Relaxed structures from a DFT study of one Zr atom on free-standing monolayer 1H-WS2 with two S vacancies, one in each face and as close as they can be

They can include metastable forms and reference structures, such as a clean host or a free molecule. Learned potentials proposed many of the starting structures, and made any amorphous part.

A slab (S52W27Zr, net moment 2 μB), relaxed in r2SCAN+rVV10:
80
Lattice="14.2655 8.2362 0 -14.2655 8.2362 0 0 0 17" pbc="T T F"
S -1.547 2.745 6.69
S 1.545 2.745 6.69
S -4.746 2.762 6.736
S 4.744 2.762 6.736
S -9.509 5.512 6.735
S -6.336 5.512 6.747
S -3.165 5.498 6.742
S -0.001 5.516 6.735
S 3.163 5.498 6.742
S 6.333 5.512 6.747
S 9.507 5.512 6.735
S -11.136 8.237 6.69
S 11.134 8.237 6.69
S -7.943 8.261 6.742
S -1.588 8.264 6.747
S 1.585 8.264 6.747
S 7.94 8.261 6.742
S -6.345 11 6.747
S -3.161 11.017 6.742
S -0.001 11.016 6.736
S 3.159 11.017 6.742
S 6.343 11 6.747
S -1.586 13.795 6.69
S 1.583 13.795 6.69
S -4.756 8.259 6.752
S 4.754 8.259 6.752
W -1.488 0.881 8.218
W 1.485 0.881 8.218
W -0.001 14.778 8.218
W -6.333 3.678 8.306
W -3.15 3.65 8.29
W -0.001 3.652 8.265
W 3.147 3.65 8.29
W 6.33 3.678 8.306
W -11.124 6.444 8.265
W -7.932 6.43 8.302
W -4.748 6.42 8.31
W -1.585 6.423 8.302
W 1.582 6.423 8.302
W 4.746 6.42 8.31
W 7.93 6.43 8.302
W 11.121 6.444 8.265
W -9.551 9.172 8.29
W -6.353 9.171 8.31
W -3.168 9.185 8.31
W -0.001 9.184 8.306
W 3.166 9.185 8.31
W 6.35 9.171 8.31
W 9.548 9.172 8.29
W -4.752 11.924 8.302
W 4.75 11.924 8.302
W -1.568 11.955 8.29
W 1.566 11.955 8.29
S -1.525 2.657 9.84
S 1.522 2.657 9.84
S -9.536 5.528 9.847
S -0.001 5.486 9.847
S 9.533 5.528 9.847
S -11.224 8.261 9.84
S 11.221 8.261 9.84
S -1.521 13.859 9.841
S 1.519 13.859 9.841
S -4.735 2.756 9.856
S 4.732 2.756 9.856
S -6.342 5.511 9.868
S -3.157 5.484 9.862
S 3.154 5.484 9.862
S 6.34 5.511 9.868
S -7.96 8.261 9.862
S -4.756 8.259 9.869
S -1.584 8.259 9.868
S 1.582 8.26 9.868
S 4.754 8.259 9.869
S 7.957 8.261 9.862
S -6.343 11.006 9.868
S -3.153 11.032 9.862
S -0.001 11.029 9.856
S 3.15 11.032 9.862
S 6.341 11.006 9.868
Zr -0.001 0.022 10.31

A slab (S52W27Zr, net moment 2 μB), relaxed in r2SCAN+rVV10:
80
Lattice="14.2655 8.2362 0 -14.2655 8.2362 0 0 0 17" pbc="T T F"
S -12.609 8.214 5.951
S -9.54 5.543 7.62
S 11.17 8.209 7.577
S -7.987 8.278 7.649
S 7.953 8.254 7.637
S -3.144 10.964 7.642
S 6.351 11.009 7.648
S -4.742 13.719 7.629
S -1.566 13.733 7.593
S 1.54 13.758 7.573
S -1.448 2.678 7.723
S -4.698 2.763 7.655
S 4.751 2.768 7.689
S -3.123 5.442 7.69
S 0.057 5.41 7.745
S -6.338 5.514 7.661
S 3.191 5.469 7.732
S 6.347 5.503 7.669
S -4.74 8.221 7.656
S -1.554 8.197 7.68
S 1.606 8.211 7.702
S 4.767 8.249 7.674
S -6.326 10.98 7.653
S 0.018 10.965 7.656
S 3.167 10.997 7.661
S 1.69 2.596 7.881
W -12.697 8.407 8.078
W 3.088 14.64 9.132
W -0.049 14.724 9.11
W -3.112 3.609 9.249
W -6.322 3.672 9.21
W -7.965 6.449 9.2
W -4.734 6.397 9.225
W 7.957 6.42 9.2
W 12.768 9.034 9.186
W -6.338 9.145 9.208
W -3.153 9.141 9.219
W 0.016 9.149 9.24
W 3.188 9.175 9.24
W 6.368 9.177 9.212
W 9.567 9.154 9.183
W -7.889 11.91 9.237
W -4.724 11.893 9.2
W -1.565 11.905 9.201
W 1.572 11.933 9.206
W 4.753 11.94 9.206
W -3.127 14.643 9.168
W 3.275 3.678 9.343
W -1.555 6.373 9.259
W 1.616 6.394 9.29
W 4.785 6.432 9.256
W -9.514 9.239 9.253
W 0.058 3.605 9.357
S -11.446 8.452 10.298
S 11.18 8.216 10.74
S -4.715 13.736 10.745
S 1.512 13.86 10.748
S -6.359 5.512 10.76
S -3.156 5.455 10.802
S 6.399 5.516 10.793
S -9.562 5.558 10.765
S -4.749 8.232 10.777
S -1.575 8.232 10.797
S -7.956 8.267 10.777
S 1.607 8.264 10.815
S 4.795 8.282 10.796
S 7.977 8.255 10.756
S -6.292 10.979 10.772
S -3.143 10.988 10.77
S 0.01 11.007 10.777
S 3.172 11.038 10.774
S 6.348 11.016 10.767
S 9.528 10.964 10.769
S -1.554 13.782 10.755
S -1.502 2.591 10.871
S 0.014 5.494 10.854
S 3.232 5.548 10.866
S -9.42 11.001 10.859
Zr 0.479 0.714 11.039
S 1.648 2.886 11.049

A slab (S52W27Zr, net moment 2 μB), relaxed in r2SCAN+rVV10:
80
Lattice="14.2655 8.2362 0 -14.2655 8.2362 0 0 0 17" pbc="T T F"
S -10.874 8.263 5.848
W -12.146 8.123 7.544
S 1.507 14.023 7.523
S -4.752 2.753 7.644
S -3.171 5.46 7.641
S 9.486 5.506 7.617
S -4.789 8.241 7.632
S -1.595 8.237 7.611
S 1.575 8.219 7.627
S 4.732 8.237 7.634
S 7.921 8.245 7.626
S 11.161 8.268 7.636
S -3.178 11.013 7.608
S 0.009 11.042 7.604
S 3.151 11.039 7.624
S 6.323 11.004 7.64
S -1.575 13.821 7.602
S -1.525 2.639 7.705
S 0.003 5.405 7.685
S 3.14 5.401 7.711
S -9.556 5.539 7.703
S -6.372 5.513 7.655
S 6.3 5.47 7.656
S -8.04 8.264 7.723
S -6.386 10.983 7.653
S -9.598 10.921 7.759
S 1.587 2.408 7.92
W -3.163 3.628 9.217
W -6.348 3.669 9.204
W 6.314 3.654 9.247
W -7.95 6.418 9.245
W -4.757 6.407 9.198
W -1.596 6.407 9.191
W 1.564 6.398 9.223
W 4.733 6.415 9.216
W 7.908 6.414 9.19
W 11.09 6.435 9.173
W 12.753 9.033 9.245
W -6.36 9.158 9.218
W -3.178 9.174 9.169
W -0.009 9.182 9.159
W 3.143 9.183 9.18
W 6.33 9.16 9.188
W 9.515 9.156 9.192
W -4.766 11.914 9.182
W 4.734 11.912 9.216
W -1.58 11.954 9.158
W 1.571 12.002 9.167
W -0.083 14.833 9.15
W -0.027 3.609 9.32
W -11.112 6.431 9.302
W 3.16 3.624 9.367
W -9.604 9.141 9.356
Zr 1.482 0.924 9.976
S 9.504 5.507 10.74
S -1.59 8.27 10.727
S 1.558 8.273 10.741
S -3.156 11.017 10.726
S 0.006 11.037 10.707
S 3.106 11.03 10.741
S -1.574 13.821 10.731
S 1.456 13.848 10.746
S -1.596 2.634 10.815
S -6.331 5.495 10.773
S -3.17 5.484 10.76
S -0.05 5.531 10.79
S 6.332 5.514 10.776
S 3.168 5.555 10.818
S -7.909 8.249 10.815
S -4.743 8.249 10.751
S 7.921 8.244 10.751
S 11.135 8.232 10.767
S 4.73 8.273 10.751
S -6.324 10.994 10.772
S 6.332 10.979 10.761
S 9.501 10.978 10.764
S 4.785 13.69 10.836
S -9.48 10.976 10.88
S -10.924 8.089 11.118
S 1.547 3.022 11.152

A slab (S52W27Zr, net moment 2 μB), relaxed in r2SCAN+rVV10:
80
Lattice="14.2655 8.2362 0 -14.2655 8.2362 0 0 0 17" pbc="T T F"
S -12.137 8.522 6.243
W -10.364 7.796 7.253
S 1.576 2.925 7.482
S -9.51 5.515 7.504
S -7.93 8.198 7.512
S -1.564 2.634 7.559
S 4.709 2.739 7.608
S -6.338 5.486 7.576
S -3.172 5.475 7.576
S -0.033 5.529 7.572
S 6.316 5.499 7.592
S 9.491 5.5 7.586
S 3.159 5.563 7.575
S 7.921 8.243 7.578
S 11.153 8.23 7.568
S -4.762 8.251 7.59
S -1.601 8.262 7.591
S 1.559 8.275 7.598
S 4.733 8.269 7.593
S -6.36 11.002 7.589
S -3.18 11.012 7.595
S -0.025 11.016 7.616
S 3.111 11.017 7.606
S 6.312 10.991 7.587
S 9.502 10.975 7.574
S -1.574 13.791 7.601
S 1.478 13.811 7.656
Zr -12.744 9.049 8.872
W -3.161 3.621 9.125
W -0.037 3.653 9.097
W 3.138 3.726 9.122
W -7.927 6.4 9.146
W -4.76 6.402 9.139
W -1.606 6.419 9.142
W 1.561 6.435 9.146
W 7.909 6.419 9.146
W 11.083 6.422 9.148
W 12.773 9.008 9.112
W -6.36 9.168 9.149
W 6.334 9.163 9.147
W 9.519 9.151 9.134
W 7.913 11.899 9.137
W 6.314 3.665 9.157
W 4.736 6.439 9.153
W -9.47 9.154 9.227
W -3.184 9.174 9.154
W -0.026 9.176 9.166
W 3.145 9.186 9.163
W -4.775 11.911 9.154
W -1.609 11.929 9.172
W 1.535 11.937 9.189
W 4.719 11.914 9.152
W 3.128 14.592 9.229
W -0.098 14.783 9.166
S 1.548 2.706 10.604
S -1.544 2.617 10.66
S 4.687 2.806 10.724
S -9.496 5.486 10.738
S -6.34 5.486 10.702
S -3.173 5.46 10.694
S -0.028 5.475 10.687
S 3.142 5.527 10.711
S 6.323 5.507 10.71
S 9.489 5.508 10.712
S -11.148 8.244 10.696
S -7.898 8.209 10.744
S -4.769 8.244 10.704
S -1.61 8.242 10.719
S 11.169 8.248 10.697
S 1.561 8.254 10.723
S 4.744 8.265 10.718
S 7.932 8.25 10.707
S -6.361 10.984 10.716
S -3.194 11.003 10.727
S -0.039 11.001 10.738
S 3.148 11.018 10.734
S 6.317 10.993 10.705
S 9.514 10.976 10.691
S -1.604 13.809 10.734
S 1.423 13.823 10.757

A slab (S52W27Zr, net moment 2 μB), relaxed in r2SCAN+rVV10:
80
Lattice="14.2655 8.2362 0 -14.2655 8.2362 0 0 0 17" pbc="T T F"
S 2.102 14.195 6.087
W 0.685 13.219 7.334
S -0.06 10.947 7.642
S -1.595 13.756 7.592
S -1.555 2.718 7.711
S 1.517 2.715 7.704
S -4.751 2.764 7.709
S 4.718 2.761 7.706
S -6.355 5.508 7.697
S -3.176 5.494 7.711
S -0.013 5.5 7.725
S 3.144 5.489 7.717
S 6.322 5.506 7.703
S 9.51 5.532 7.699
S -4.775 8.249 7.704
S -1.595 8.236 7.721
S 1.585 8.233 7.728
S 4.747 8.246 7.716
S -11.249 8.307 7.716
S -7.973 8.262 7.689
S 7.942 8.262 7.701
S 11.208 8.302 7.719
S -6.359 11.004 7.7
S -3.19 10.994 7.69
S 3.153 10.997 7.736
S 6.333 10.995 7.703
S 4.729 13.74 7.687
W -7.955 6.43 9.247
W 3.073 14.651 9.197
W 1.408 0.938 9.27
W -1.454 0.951 9.285
W -6.348 3.679 9.261
W -3.169 3.668 9.276
W -0.015 3.663 9.288
W 3.134 3.657 9.276
W 6.317 3.674 9.262
W -4.77 6.417 9.266
W -1.602 6.412 9.283
W 1.572 6.41 9.289
W 4.739 6.409 9.273
W 7.917 6.428 9.257
W 11.109 6.464 9.263
W -0.005 9.149 9.289
W -9.569 9.167 9.256
W -6.373 9.167 9.256
W -3.187 9.17 9.265
W 3.168 9.156 9.29
W 6.346 9.165 9.268
W 9.539 9.174 9.265
W -4.76 11.926 9.255
W -1.616 11.9 9.264
W 4.743 11.92 9.263
W 1.577 11.88 9.351
Zr -0.019 14.856 9.426
S 4.728 2.744 10.824
S -4.762 2.76 10.827
S -9.578 5.546 10.782
S -6.373 5.514 10.819
S -3.19 5.497 10.841
S 3.156 5.483 10.845
S 6.335 5.501 10.826
S 9.51 5.534 10.815
S -11.23 8.23 10.775
S -1.602 8.248 10.841
S 4.767 8.236 10.836
S -7.976 8.252 10.815
S -4.784 8.254 10.821
S 7.945 8.255 10.825
S 11.191 8.282 10.82
S -6.354 11.001 10.816
S -3.194 10.999 10.827
S 6.337 11.005 10.824
S -1.565 2.716 10.857
S 1.531 2.695 10.853
S -0.018 5.5 10.851
S 1.575 8.243 10.854
S -0.049 10.987 10.851
S 3.222 10.977 10.87
S -1.661 13.714 10.893
S 1.626 13.716 10.913

A slab (S52W27Zr, net moment 2 μB), relaxed in r2SCAN+rVV10:
80
Lattice="14.2655 8.2362 0 -14.2655 8.2362 0 0 0 17" pbc="T T F"
Zr -0.006 16.453 6.689
S 3.155 5.45 7.138
S -6.342 5.478 7.132
S -3.156 5.45 7.138
S 6.34 5.478 7.131
S -7.96 8.228 7.137
S -4.756 8.225 7.131
S -1.583 8.226 7.132
S 1.582 8.226 7.132
S 4.754 8.225 7.131
S 7.958 8.228 7.137
S -9.533 10.958 7.143
S -6.343 10.972 7.131
S -3.152 10.998 7.138
S 0 10.996 7.145
S 3.151 10.998 7.139
S 6.341 10.973 7.132
S 9.531 10.959 7.143
S -1.525 2.624 7.16
S 1.523 2.624 7.158
S -0.001 5.452 7.153
S -11.223 8.227 7.158
S 11.222 8.227 7.157
S -4.731 13.73 7.152
S 4.73 13.73 7.153
S -1.52 13.824 7.158
S 1.519 13.824 7.16
W -3.15 3.617 8.71
W 0 3.619 8.734
W 3.148 3.617 8.709
W -7.932 6.396 8.697
W -4.748 6.387 8.689
W -1.584 6.389 8.698
W 1.583 6.389 8.698
W 4.747 6.387 8.689
W 7.93 6.396 8.696
W -9.551 9.138 8.709
W -6.352 9.138 8.689
W 6.351 9.138 8.689
W 9.549 9.138 8.709
W -3.168 9.151 8.689
W -0.001 9.15 8.694
W 3.166 9.151 8.69
W -7.934 11.881 8.692
W -4.752 11.89 8.697
W -1.568 11.921 8.71
W 1.567 11.921 8.711
W 4.75 11.89 8.698
W 7.933 11.881 8.693
W -3.144 14.647 8.734
W 3.142 14.647 8.734
W -12.781 9.083 8.779
W 12.778 9.084 8.782
W -0.001 14.742 8.784
S -4.756 8.225 10.247
S 4.755 8.225 10.247
S -1.546 2.712 10.309
S 1.545 2.71 10.308
S -6.336 5.479 10.253
S -3.165 5.465 10.257
S -0.001 5.483 10.265
S 3.164 5.465 10.257
S 6.334 5.478 10.252
S -11.137 8.204 10.308
S -7.943 8.228 10.257
S -1.588 8.231 10.253
S 1.586 8.231 10.254
S 7.941 8.227 10.256
S 11.134 8.203 10.309
S -9.521 10.965 10.263
S -6.345 10.967 10.252
S -3.161 10.983 10.257
S -0.001 10.982 10.265
S 3.16 10.983 10.258
S 6.344 10.966 10.253
S 9.519 10.964 10.264
S -4.759 13.715 10.264
S 4.757 13.715 10.265
S -1.587 13.761 10.31
S 1.585 13.762 10.311
